Relaxed surfaces of K3TeTi3Bi5 (P-6m2)

Miller indices refer to the conventional cell with roughly a = 5.8 Å, c = 12.7 Å. A slab's termination, or an adsorbate's site, needn't be the most stable one. Unless it was free, the lattice is the bulk crystal's, which may come from another functional.

A (0001) slab (10 Bi, 6 K, 2 Te and 6 Ti atoms), relaxed in r2SCAN+rVV10 with the first 14 atoms held:
24
Lattice="5.7512 0 0 0 9.9614 0 0 0 28.7628" pbc="T T F"
K 0 0 12.161
K 2.876 4.981 12.161
Bi 2.876 1.66 14.127
Bi 0 3.32 14.118
Bi 0 6.641 14.127
Bi 2.876 8.301 14.118
Bi 0 0 16.572
Ti 2.876 0.003 16.572
Ti 1.441 2.489 16.572
Ti 4.31 2.489 16.572
Ti 0 4.984 16.572
Bi 2.876 4.981 16.572
Ti 1.435 7.469 16.572
Ti 4.316 7.469 16.572
K 0 9.641 8.221
K 0 3.463 9.303
Te 2.876 1.428 9.558
Te 0 6.686 10.15
K 2.876 8.161 10.371
Bi 2.876 1.62 19.029
Bi 0 3.275 19.002
Bi 0 6.687 19.008
Bi 2.876 8.339 19.022
K 2.876 4.98 20.373
